Relaxed structures: OsRh on amorphous HfSiO4

The learned potential PET-MAD made the oxide and the electrode by melting and quenching. DFT then relaxed the atoms toward forces of 0.1 eV/Å.

A periodic stack of oxide and electrode (Hf19O76Os44Rh43Si19), relaxed in r2SCAN:
201
Lattice="10.5 0 0 0 10.5 0 0 0 27.3912" pbc="T T T"
O 6.648 7.248 0.347
O 6.131 2.207 0.366
Si 9.376 1.818 0.496
O 0.354 1.127 0.676
O 1.135 9.072 0.727
O 4.943 9.3 0.792
O 10.125 6.526 1.038
O 5.352 4.87 1.2
Hf 9.527 8.403 1.23
O 3.383 6.681 1.311
Si 6.293 8.48 1.308
O 7.701 9.333 1.332
Hf 5.018 0.878 1.361
O 8.195 4.764 1.708
O 3.011 1.064 1.812
O 8.481 1.867 1.836
Hf 6.706 3.505 2.037
Si 3.965 5.342 1.985
O 2.791 4.228 2.134
Si 9.329 5.758 2.211
Hf 1.352 10.431 2.32
O 4.897 2.567 2.627
O 9.933 9.851 2.659
O 6.27 0.472 2.77
O 8.593 7.17 2.808
O 6.056 7.898 2.809
Hf 3.066 2.589 3.206
O 2.467 9.058 3.181
O 10.329 5.241 3.341
Hf 8.158 0.244 3.393
O 4.42 5.659 3.499
Si 7.331 7.681 3.796
O 1.383 1.233 3.889
O 6.708 4.004 3.955
O 7.792 9.075 4.397
Si 2.448 8.517 4.725
O 7.111 6.496 4.832
O 8.774 1.288 4.936
O 1.099 7.645 4.889
Si 3.879 5.92 4.999
O 3.362 2.001 5.124
Hf 0.584 5.745 5.069
Si 6.581 5.006 5.201
O 2.471 5.14 5.207
O 3.682 7.534 5.171
Si 2.148 0.974 5.378
O 2.497 9.903 5.6
O 10.038 3.977 5.772
O 5.096 5.243 5.861
O 7.565 4.456 6.384
O 1.061 1.406 6.492
Hf 9.684 2.041 6.488
O 9.73 6.311 6.507
Si 9.083 4.863 6.891
O 9.558 3.852 8.086
Rh 8.683 6.997 8.367
Rh 6.397 5.425 8.491
Rh 8.672 0.896 8.648
Rh 6.128 8.21 8.594
Rh 1.131 0.889 8.69
Rh 0.066 8.914 9.057
Rh 3.96 1.243 9.256
Os 6.851 2.775 9.363
Rh 3.749 9.04 9.45
Os 6.357 0.329 9.502
Rh 4.529 3.924 9.58
Os 10.241 2.708 9.826
Os 8.507 4.668 9.764
Os 4.607 6.599 10.01
Os 8.187 9.123 9.959
Rh 1.989 6.855 10.108
Os 2.194 2.835 10.235
Os 7.236 6.765 10.481
Os 9.959 6.901 10.583
Os 9.989 0.306 10.735
Rh 2.295 0.295 10.984
Rh 5.735 8.88 11.11
Os 5.547 1.92 11.298
Os 0.636 4.756 11.278
Rh 8.333 2.645 11.548
Os 3.21 4.934 11.455
Rh 6.337 4.371 11.556
Os 0.801 8.748 11.616
Os 3.355 8.228 11.891
Os 7.481 0.154 11.974
Rh 0.515 2.191 12.24
Os 8.654 5.425 12.254
Rh 8.675 8.208 12.408
Os 3.29 2.375 12.469
Rh 5.356 6.529 12.525
Rh 4.321 0.008 12.572
Rh 0.326 6.575 13.191
Os 9.834 10.357 13.259
Os 4.599 4.358 13.609
Os 1.793 4.242 13.674
Os 2.945 6.51 13.682
Rh 1.872 0.623 13.826
Os 9.758 3.757 13.849
Rh 5.57 1.92 13.916
Os 5.29 8.577 13.934
Rh 8.156 1.746 13.974
Os 1.583 8.618 14.083
Rh 7.212 4.325 14.233
Rh 7.492 7.088 14.337
Os 7.606 9.742 14.485
Os 3.187 2.538 15.036
Os 9.7 8.357 15.054
Rh 4.113 0.091 15.234
Os 9.334 5.672 15.43
Rh 5.388 6.277 15.46
Rh 10.146 0.698 15.64
Rh 1.236 6.622 15.733
Os 3.558 8.081 15.769
Os 0.78 3.171 15.883
Rh 3.221 4.956 15.913
Os 5.452 3.615 15.995
Rh 8.691 3.123 16.092
Os 6.722 1.164 16.214
Rh 5.921 9.019 16.408
Os 1.232 9.124 16.556
Os 1.908 1.079 16.786
Os 7.304 5.132 16.934
Rh 8.388 9.604 17.026
Os 4.435 1.65 17.38
Os 0.187 4.946 17.562
Rh 10.032 7.512 17.599
Os 3.771 9.781 17.666
Os 2.65 3.439 17.891
Rh 7.347 7.345 17.887
Rh 8.625 1.453 18.094
Os 6.571 2.982 18.138
Os 4.789 4.998 18.083
Os 2.364 6.049 18.114
Rh 4.617 7.489 18.122
Rh 6.24 0.156 18.524
Os 0.413 2.414 18.501
Rh 0.141 10.339 18.453
Rh 2.028 8.408 18.822
Rh 8.855 3.976 18.907
Rh 2.555 0.975 19.22
Rh 4.525 2.901 19.628
Rh 1.373 4.348 19.865
O 5.658 5.838 19.958
Si 6.317 7.457 20.092
O 6.664 9.254 20.115
O 4.957 7.829 21.185
O 3.898 0.419 21.291
Hf 4.118 5.865 21.334
O 2.084 6.034 21.266
O 7.481 7.1 21.273
O 4.755 3.829 21.544
O 9.232 9.176 21.573
Hf 5.599 9.898 21.589
O 10.041 6.711 21.725
Si 8.785 7.673 21.959
O 6.371 1.435 22.193
O 1.637 10.09 22.176
Si 0.825 5.918 22.271
O 0.457 4.358 22.402
Si 2.825 0.627 22.471
O 10.003 1.64 22.543
Si 5.681 2.971 22.549
O 2.296 2.128 22.641
Hf 10.328 10.147 22.844
O 7.112 3.704 22.855
Hf 8.175 2.09 23.247
O 6.375 9.115 23.224
O 3.967 5.948 23.298
Hf 0.894 2.968 23.731
O 1.179 6.542 23.743
O 8.642 7.808 23.683
O 3.557 0.206 23.905
O 4.889 2.771 23.935
O 8.761 0.217 24.146
Si 7.133 8.267 24.337
O 9.306 3.19 24.599
O 0.427 9.212 24.575
O 6.595 6.866 24.848
O 1.884 4.135 24.915
Hf 2.986 5.761 24.948
O 7.008 1.578 25.107
O 1.447 1.239 25.205
Hf 10.429 7.223 25.245
Si 3.005 0.645 25.358
Si 7.875 0.27 25.493
O 7.21 9.315 25.635
O 9.429 5.579 25.707
Hf 5.445 2.84 25.811
Si 8.811 4.11 25.883
O 4.473 4.603 25.947
O 7.168 4.25 26.059
O 4.231 7.145 26.107
O 1.683 7.042 26.208
O 4.049 1.447 26.295
O 2.623 9.837 26.275
Hf 0.546 10.173 26.389
Hf 5.923 5.989 26.45
O 9.681 8.586 26.619
O 8.915 0.667 26.712
O 9.398 3.246 27.144
Hf 3.043 8.049 27.383

A periodic stack of oxide and electrode (Hf19O76Os44Rh43Si19), relaxed in r2SCAN:
201
Lattice="10.5 0 0 0 10.5 0 0 0 27.2799" pbc="T T T"
Hf 9.454 3.637 0.038
O 0.94 3.448 0.222
O 4.713 10.323 0.313
O 3.411 4.325 0.38
O 1.412 6.529 0.356
O 2.175 9.417 0.435
O 8.389 10.438 0.372
O 2.926 1.683 0.764
Si 2.352 3.246 0.938
O 7.08 7.662 0.866
Hf 5.321 8.42 0.937
Hf 0.811 8.32 1.263
O 9.449 2.054 1.496
Hf 8.178 6.237 1.639
Si 9.21 0.479 1.682
O 5.311 2.755 1.934
Hf 4.499 1.024 1.997
O 9.127 4.407 2.01
O 0.073 10.17 2.043
O 6.542 5.221 2.247
O 4.293 7.545 2.337
O 5.94 10.015 2.438
O 2.281 3.408 2.543
O 9.63 7.464 2.594
Si 6.008 3.859 2.935
O 8.31 0.469 3.056
O 2.071 8.655 3.145
O 7.233 3.011 3.525
Hf 9.15 3.053 3.527
O 3.383 0.742 3.636
Si 7.059 10.056 3.638
Si 3.497 7.934 3.673
Si 1.512 3.256 3.933
O 7.709 8.598 3.949
O 0.62 1.841 3.961
O 4.939 4.16 4.127
O 0.357 4.374 4.107
Si 9.242 8.036 4.12
Hf 1.284 10.324 4.064
O 3.016 6.585 4.462
O 4.359 8.89 4.608
O 10.248 9.2 4.609
O 6.377 0.259 4.9
O 2.558 3.366 5.127
O 9.193 6.737 5.074
Si 4.138 3.65 5.428
Hf 4.477 0.264 5.454
O 8.912 3.631 5.459
O 2.267 10.048 5.803
Hf 9.961 5.15 5.947
O 4.631 2.25 6.023
Si 2.924 6.245 6.036
O 4.045 5.05 6.382
O 1.45 5.623 6.379
O 3.102 7.605 6.886
Si 2.733 9.198 7.222
O 4.258 9.906 7.322
Rh 1.597 4.304 8.128
Rh 7.963 6.766 8.121
Rh 0.273 6.803 8.412
Rh 0.962 9.371 8.687
Rh 9.331 4.538 8.845
Rh 4.236 4.903 8.819
Os 9.053 8.702 9.029
Rh 2.611 0.998 9.213
Rh 9.158 0.614 9.264
Rh 5.248 9.462 9.277
Rh 0.327 2.565 9.797
Rh 6.929 5.174 9.85
Rh 7.458 2.641 10.011
Os 2.804 3.273 10.067
Os 3.109 6.591 10.1
Os 0.932 5.189 10.32
Os 9.224 6.619 10.439
Os 3.016 9.221 10.449
Rh 6.98 7.956 10.583
Os 7.037 0.104 10.768
Os 0.887 0.113 10.892
Os 4.573 0.922 10.917
Rh 5.133 3.665 10.917
Os 0.907 7.861 10.964
Rh 9.352 4.098 11.461
Rh 9.222 9.243 11.595
Rh 9.096 1.519 11.692
Rh 5.2 6.359 11.711
Os 5.071 9.111 12.041
Rh 1.545 2.344 12.102
Rh 2.813 4.89 12.19
Os 6.471 1.969 12.384
Rh 7.677 6.104 12.377
Os 2.965 7.447 12.431
Os 10.4 6.275 12.742
Os 2.821 0.031 12.779
Rh 3.995 2.496 13.104
Os 6.048 4.316 13.258
Rh 0.204 0.394 13.359
Rh 7.717 10.425 13.438
Os 1.049 8.546 13.591
Os 0.694 4.135 13.718
Os 8.532 4.109 13.849
Rh 8.942 7.983 13.914
Os 5.245 0.326 14.048
Rh 6.286 8.334 14.284
Rh 4.497 6.307 14.365
Os 3.633 8.755 14.565
Rh 2.017 1.858 14.675
Os 7.158 2.181 14.832
Rh 9.786 2.207 14.885
Os 3.053 4.149 14.883
Rh 1.853 6.436 14.889
Os 7.174 5.915 14.98
Os 9.791 5.748 15.436
Rh 9.36 10.225 15.543
Rh 1.659 10.082 15.636
Os 5.496 4.164 15.742
Os 0.128 8.076 16.071
Os 6.675 10.175 16.079
Os 0.874 3.688 16.281
Os 8.045 7.987 16.311
Os 4.101 0.106 16.53
Os 8.137 4.088 16.583
Os 5.201 7.919 16.694
Rh 3.596 5.681 16.831
Os 5.751 2.015 16.925
Os 3.149 2.473 16.978
Os 2.617 8.086 17.061
Rh 0.452 1.399 17.211
Os 8.411 1.489 17.157
Os 0.988 6.016 17.372
Os 6.408 5.786 17.534
Rh 8.953 6.273 18.044
Os 9.023 9.539 18.018
Os 4.753 3.998 18.349
Rh 2.241 10.441 18.288
Rh 9.832 3.604 18.389
Rh 2.159 4.134 18.599
Os 6.817 0.208 18.673
Rh 6.924 8.091 18.741
Rh 0.567 8.346 18.666
Os 4.538 9.294 18.742
Rh 7.062 2.978 18.893
Os 4.376 1.379 18.966
Rh 4.487 6.772 18.963
O 10.331 0.374 20.31
O 0.397 8.441 20.738
Rh 5.891 9.643 20.713
O 9.841 3.109 20.78
O 7.348 4.012 20.907
O 4.296 1.971 21.02
O 9.425 5.758 21.059
Si 0.019 1.714 21.252
O 1.634 1.875 21.356
Si 8.845 4.297 21.428
Hf 5.436 3.639 21.536
Si 10.239 9.761 21.554
Si 3.074 1.467 21.979
O 8.923 8.819 21.988
O 4.149 5.006 22.052
Hf 0.015 7.021 22.141
O 3.229 10.406 22.324
O 2.039 7.375 22.45
O 9.758 0.897 22.492
O 0.87 5.144 22.948
O 0.734 9.633 22.91
O 8.966 4.136 23.046
O 3.33 2.417 23.265
O 6.15 3.31 23.341
Hf 2.844 5.751 23.314
O 6.467 9.828 23.265
O 6.842 6.868 23.526
Hf 2.673 8.999 23.588
O 0.521 2.639 23.714
Hf 8.029 8.463 23.684
Si 10.403 4.101 23.827
O 4.189 7.365 23.907
O 9.697 7.229 24.042
Hf 0.259 0.757 24.407
Si 5.639 7.014 24.602
Si 3.146 2.772 24.837
Si 5.854 9.967 24.76
O 2.908 4.391 24.896
O 8.978 9.858 24.924
O 4.246 10.08 24.87
O 1.879 6.73 25.076
O 1.676 9.844 25.104
Hf 6.109 3.654 25.261
O 10.236 4.598 25.348
O 5.478 5.584 25.373
O 6.251 8.425 25.356
O 2.054 1.743 25.458
O 6.781 0.519 25.631
O 4.535 2.483 25.632
O 9.506 1.532 25.884
Hf 10.473 6.681 25.953
Si 8.365 0.363 26.086
O 7.631 3.373 26.405
Hf 3.003 0.183 26.533
Hf 3.042 5.963 26.625
O 4.264 7.433 26.853
O 10.107 8.286 26.999
O 9.064 5.738 27.191

A periodic stack of oxide and electrode (Hf19O76Os44Rh43Si19), relaxed in r2SCAN:
201
Lattice="10.5 0 0 0 10.5 0 0 0 26.6092" pbc="T T T"
O 5.77 8.916 0.085
Hf 1.313 1.609 0.264
O 3.357 4.835 0.471
O 9.912 1.381 0.629
Hf 10.31 5.792 0.614
O 1.256 7.174 0.818
Si 2.243 8.444 0.757
O 8.249 9.168 0.996
O 5.535 6.504 1.243
Si 5.234 8.093 1.39
O 1.46 9.742 1.472
O 8.862 6.546 1.595
O 3.632 8.233 1.601
O 2.342 1.954 1.937
O 0.421 4.44 1.926
O 7.762 2.362 1.957
Hf 4.403 5.154 2.028
O 4.927 3.003 2.073
Si 3.694 1.962 2.743
Si 6.458 2.951 2.714
Hf 8.325 8.116 2.702
O 6.117 8.557 2.669
O 4.468 0.575 2.902
Si 0.793 9.704 3.027
O 6.564 4.566 3.052
O 10.18 8.552 3.147
O 0.042 0.603 3.312
Si 0.162 4.469 3.508
O 3.309 5.84 3.473
Hf 8.749 1.247 3.678
O 9.061 4.264 3.781
O 7.787 10.049 3.768
O 6.51 2.034 4.028
O 3.466 2.79 4.114
O 1.992 9.471 4.076
Hf 5.689 10.108 4.11
Si 7.709 5.07 4.211
O 0.734 5.843 4.158
O 0.851 3.22 4.279
O 7.873 6.663 4.293
Si 2.267 5.978 4.724
O 4.444 8.769 4.752
Si 2.236 3.162 5.145
Si 2.92 8.859 5.27
O 7.186 4.308 5.543
O 8.553 1.55 5.562
O 2.412 7.336 5.563
O 2.503 4.678 5.682
O 5.484 0.573 5.91
Hf 6.648 2.368 6.167
O 2.187 2.041 6.266
Rh 8.546 7.226 6.458
O 2.889 9.815 6.573
O 4.793 2.872 6.74
Hf 3.729 1.106 7.046
Rh 8.101 0.224 7.16
Rh 8.168 4.67 7.421
Rh 10.178 8.678 7.895
Rh 6.246 6.327 8.124
Os 7.574 8.542 8.305
Rh 5.564 3.598 8.512
Rh 1.079 6.232 8.708
Os 7.941 2.396 8.873
Os 9.666 0.459 9.033
Os 9.077 6.598 8.95
Rh 5.072 8.703 9.063
Rh 1.668 10.092 9.059
Os 6.652 0.251 9.466
Rh 3.667 1.995 9.547
Os 2.794 7.807 9.542
Rh 9.939 4.093 9.644
Rh 2.22 4.218 9.634
Os 1 2.011 9.813
Os 7.445 4.715 9.882
Rh 4.426 5.698 9.889
Os 6.824 7.307 10.391
Os 0.267 7.997 10.391
Os 4.499 0.027 10.815
Os 6.158 2.54 10.804
Os 8.323 9.457 10.751
Rh 8.779 1.77 11.298
Os 0.175 10.461 11.296
Rh 2.014 6.205 11.374
Rh 4.588 7.778 11.505
Os 2.396 9.287 11.593
Rh 3.872 3.893 11.701
Os 8.902 6.774 11.654
Rh 2.431 1.363 11.816
Os 1.059 3.753 11.852
Os 8.999 4.317 12.01
Rh 6.25 5.158 12.035
Os 6.614 0.33 12.229
Rh 6.981 8.232 12.798
Rh 0.128 8.353 12.968
Rh 4.692 1.764 13.115
Os 7.198 2.605 13.234
Os 8.918 10.213 13.227
Rh 0.132 1.699 13.318
Rh 0.171 5.739 13.369
Os 4.545 9.639 13.359
Os 2.765 5.286 13.624
Os 2.651 7.846 13.605
Rh 4.937 6.67 13.925
Rh 2.395 2.757 14.017
Os 5.162 4.146 14.098
Os 2.167 0.074 14.157
Os 9.251 3.733 14.472
Rh 7.317 5.67 14.517
Rh 8.667 8.062 14.773
Os 6.27 0.688 14.903
Os 8.776 1.381 15.223
Os 0.803 7.373 15.348
Rh 6.042 8.627 15.284
Os 10.484 9.911 15.402
Os 1.173 4.555 15.504
Os 3.924 1.286 15.623
Os 6.982 3.28 15.723
Os 3.533 8.925 15.728
Os 0.747 2.01 15.869
Os 9.435 5.776 15.947
Os 3.137 6.473 16.028
Os 3.544 3.663 16.216
Os 5.48 5.422 16.345
Rh 7.869 9.68 16.702
Os 2.067 0.034 16.863
Os 7.48 7.111 16.981
Rh 9.426 3.368 17.247
Rh 9.91 8.164 17.301
Rh 5.264 10.384 17.28
Rh 7.351 1.512 17.503
Rh 4.935 7.623 17.521
Rh 9.928 0.631 17.582
Rh 1.122 6.047 17.64
Os 5.601 3.371 17.868
Os 1.496 3.509 17.853
Rh 2.338 8.278 17.962
Rh 3.561 1.933 18.121
Rh 3.667 5.27 18.244
Rh 9.073 5.693 18.423
Rh 6.376 5.622 18.734
Rh 7.736 3.416 19.151
O 1.347 4.08 19.886
Si 1.105 5.911 19.988
O 1.083 7.664 19.999
O 6.469 9.201 20.377
O 3.684 9.932 20.432
O 10 5.702 20.457
O 9.141 8.828 20.466
O 2.498 1.774 20.86
O 0.993 10.025 20.895
O 6.74 3.983 21.007
Si 0.192 8.608 20.98
Si 4.957 9.103 21.036
O 4.611 7.539 21.112
Si 7.718 8.425 21.108
Si 2.44 0.202 21.16
O 7.48 6.823 21.332
Hf 8.418 4.988 21.388
O 2.013 5.876 21.475
Hf 1.998 3.594 21.728
O 3.884 4.25 21.76
O 9.087 3.254 22.283
O 0.044 7.895 22.434
O 8.538 0.506 22.5
Hf 4 6.34 22.543
O 5.118 9.777 22.515
Hf 5.559 3.564 22.566
O 7.548 8.745 22.733
O 0.433 1.591 22.772
O 2.586 0.073 22.858
Si 9.317 1.792 22.926
O 6.42 1.894 22.97
O 0.659 4.556 23.041
O 5.781 5.449 23.167
O 2.676 7.877 23.158
Hf 1.119 6.559 23.439
Hf 6.789 0.084 23.477
O 8.42 5.473 23.463
O 2.545 2.615 23.588
Si 1.726 1.225 23.695
Hf 7.039 7.011 23.687
O 5.106 7.67 24.016
O 2.875 5.535 24.117
Hf 3.786 9.177 24.238
Hf 9.71 4.243 24.416
O 9.066 2.214 24.525
O 4.855 3.288 24.592
O 4.919 0.43 24.744
O 1.423 0.611 25.119
O 0.075 6.011 25.127
O 7.598 10.362 25.336
Hf 2.968 3.959 25.354
O 7.685 7.708 25.388
Si 4.943 1.885 25.504
O 1.082 3.364 25.831
O 2.742 8.809 25.87
O 3.498 2.063 26.232
O 6.305 2.058 26.337
O 8.928 4.129 26.319
Si 7.379 9.043 26.277
Hf 8.317 2.2 26.489

A periodic stack of oxide and electrode (Hf19O76Os44Rh43Si19), relaxed in r2SCAN:
201
Lattice="10.5 0 0 0 10.5 0 0 0 26.564" pbc="T T T"
O 9.438 1.99 0.077
Hf 5.016 1.59 0.549
Si 0.472 1.694 0.453
O 6.786 2.464 0.519
O 9.911 6.52 0.454
O 3.658 10.105 0.462
O 0.641 0.082 0.651
O 1.946 4.772 0.938
Si 8.288 2.647 1.012
O 8.653 4.192 1.177
Hf 1.126 6.544 1.269
O 7.238 7.38 1.257
O 9.769 8.727 1.672
O 1.868 8.599 1.831
O 0.841 2.341 1.916
Si 3.432 9.304 1.863
O 6.078 0.394 1.978
O 3.766 2.069 2.006
O 4.143 5.163 2.022
Si 0.525 9.652 1.981
Hf 8.647 5.901 2.115
O 4.548 8.181 2.054
Hf 2.642 3.523 2.4
O 8.465 1.737 2.45
O 0.044 5.91 2.94
Si 7.084 0.993 3.081
O 3.329 10.298 3.11
Hf 6.148 8.182 3.263
O 0.511 10.419 3.371
O 7.766 4.821 3.556
Si 4.137 5.58 3.621
O 8.134 7.413 3.661
O 2.642 6.301 3.835
O 7.609 10.085 3.828
Hf 0.019 1.971 3.932
O 1.384 3.579 4.014
O 5.387 6.503 4.008
O 6.564 2.023 4.182
O 3.873 4.065 4.204
O 5.259 9.329 4.56
Si 3.963 10.281 4.611
Hf 1.008 5.804 4.841
O 9.423 3.294 4.933
O 0.093 7.866 4.93
Si 8.274 4.422 5.008
Si 9.008 7.445 5.02
O 4.197 1.273 5.222
O 9.492 0.437 5.328
O 1.37 1.398 5.324
Si 8.054 10.195 5.436
O 9.16 5.849 5.505
O 2.811 9.525 5.479
Hf 0.85 9.876 5.708
Hf 2.763 2.91 5.779
O 8.239 8.596 5.908
Hf 5.991 2.234 6.119
O 7.14 3.99 6.08
O 1.759 4.61 6.2
O 6.987 0.446 6.338
O 4.431 3.32 6.785
Rh 3.377 9.658 7.573
Rh 2.314 5.568 7.915
Rh 9.082 2.107 7.958
Os 1.354 7.85 8.024
Rh 10.381 9.976 8.116
Rh 2 1.318 8.191
Rh 10.125 5.888 8.227
Rh 7.41 4.295 8.33
Rh 8.337 8.174 8.273
Os 3.943 7.478 8.38
Rh 6.194 6.606 8.481
Os 5.976 9.417 8.754
Rh 4.043 3.341 8.89
Os 4.313 0.778 9.221
Rh 1.213 3.62 9.183
Os 6.561 1.988 9.284
Os 8.245 0.127 9.437
Rh 1.752 9.641 9.843
Os 0.037 1.382 9.911
Os 9.252 3.637 9.947
Os 10.281 7.799 10.005
Os 8.275 6.127 10.082
Os 2.461 6.919 10.246
Os 4.836 5.533 10.561
Os 5.111 7.992 10.594
Os 7.722 8.507 10.727
Os 2.442 1.806 10.757
Os 0.299 5.477 10.844
Os 6.863 4.004 10.878
Os 2.701 4.403 11.125
Rh 6.194 0.177 11.156
Os 4.876 2.482 11.335
Rh 8.395 1.766 11.405
Rh 9.862 9.915 11.519
Rh 3.613 10.024 11.529
Rh 0.341 2.745 12.238
Os 1.449 8.415 12.151
Os 6.747 6.508 12.313
Rh 8.833 4.655 12.444
Os 9.325 7.267 12.364
Rh 3.482 6.701 12.64
Os 1.5 0.415 12.877
Os 5.228 4.514 12.917
Rh 5.641 8.771 12.973
Rh 2.944 2.845 13.203
Os 1.197 5.015 13.184
Rh 4.884 0.88 13.411
Rh 7 2.586 13.372
Rh 9.462 1.054 13.754
Os 3.191 9.115 13.92
Os 7.166 0.028 14.05
Os 10.239 9.079 13.998
Os 7.763 8.05 14.24
Os 7.184 4.938 14.515
Rh 1.617 7.149 14.524
Rh 9.45 3.482 14.67
Rh 3.317 5.077 14.724
Rh 9.701 6.168 14.721
Rh 5.398 6.78 14.843
Rh 1.203 1.932 15.016
Rh 5.076 3.186 15.11
Os 5.243 9.443 15.521
Rh 3.642 1.001 15.667
Os 1.039 4.467 15.744
Os 1.659 9.632 15.79
Os 7.676 1.738 15.927
Os 9.923 0.269 16.181
Os 7.771 6.686 16.439
Rh 3.37 7.547 16.373
Os 9.856 8.222 16.369
Os 7.703 9.63 16.4
Os 3.038 3.318 16.848
Os 8.104 4.165 16.811
Os 4.684 5.18 16.908
Rh 10.158 2.792 17.149
Os 5.795 7.847 17.35
Rh 5.787 0.551 17.411
Rh 10.084 5.733 17.407
Rh 1.717 1.01 17.506
Os 6.048 3.057 17.454
Os 3.568 9.77 17.565
Rh 2.241 5.616 17.696
Rh 1.391 8.176 17.903
Rh 6.622 5.53 18.426
Rh 3.848 1.739 18.721
Rh 1.486 3.278 18.866
Rh 3.921 7.466 18.886
O 0.202 7.841 19.668
O 8.51 9.301 20.096
O 6.922 0.889 20.159
O 5.094 2.792 20.221
Si 9.954 8.966 20.638
O 1.917 3.017 20.928
Si 7.311 10.024 20.925
Si 6.417 2.202 20.976
O 0.677 5.463 21.041
Si 0.863 7.019 20.973
O 6.057 8.985 21.006
O 0.415 10.126 21.133
O 7.596 3.263 21.264
O 2.169 7.808 21.431
O 3.304 0.341 21.745
Hf 3.659 2.288 21.662
O 10.074 7.787 21.895
O 3.548 4.62 22.175
O 4.886 6.943 22.265
O 5.735 1.809 22.431
Si 5.974 8.141 22.393
Hf 1.937 9.683 22.355
O 7.841 10.354 22.414
Hf 1.44 4.26 22.475
O 7.415 7.501 22.687
Si 4.602 5.514 22.988
Hf 7.654 3.802 23.162
O 5.95 4.767 23.393
O 9.077 5.119 23.418
O 2.743 2.642 23.516
O 0.306 2.926 23.467
Hf 9.065 7.033 23.604
O 5.537 9.219 23.552
O 1.32 6.049 23.701
O 1.375 0.372 23.867
Hf 6.972 0.52 24.1
O 2.758 8.431 24.074
Si 1.403 1.953 24.18
O 7.782 2.266 24.301
O 3.816 5.933 24.426
Si 2.404 6.881 24.526
O 10.152 8.23 24.811
O 5.199 0.651 25.237
Hf 4.289 9.37 25.175
O 7.796 7.154 25.363
O 7.911 9.993 25.528
O 1.424 2.148 25.807
O 5.337 8.003 25.999
O 2.386 6.888 26.156
O 4.171 3.281 26.266
Hf 9.015 8.576 26.315
O 5.913 5.518 26.438
Si 6.523 6.977 26.374
Hf 3.976 5.117 26.517
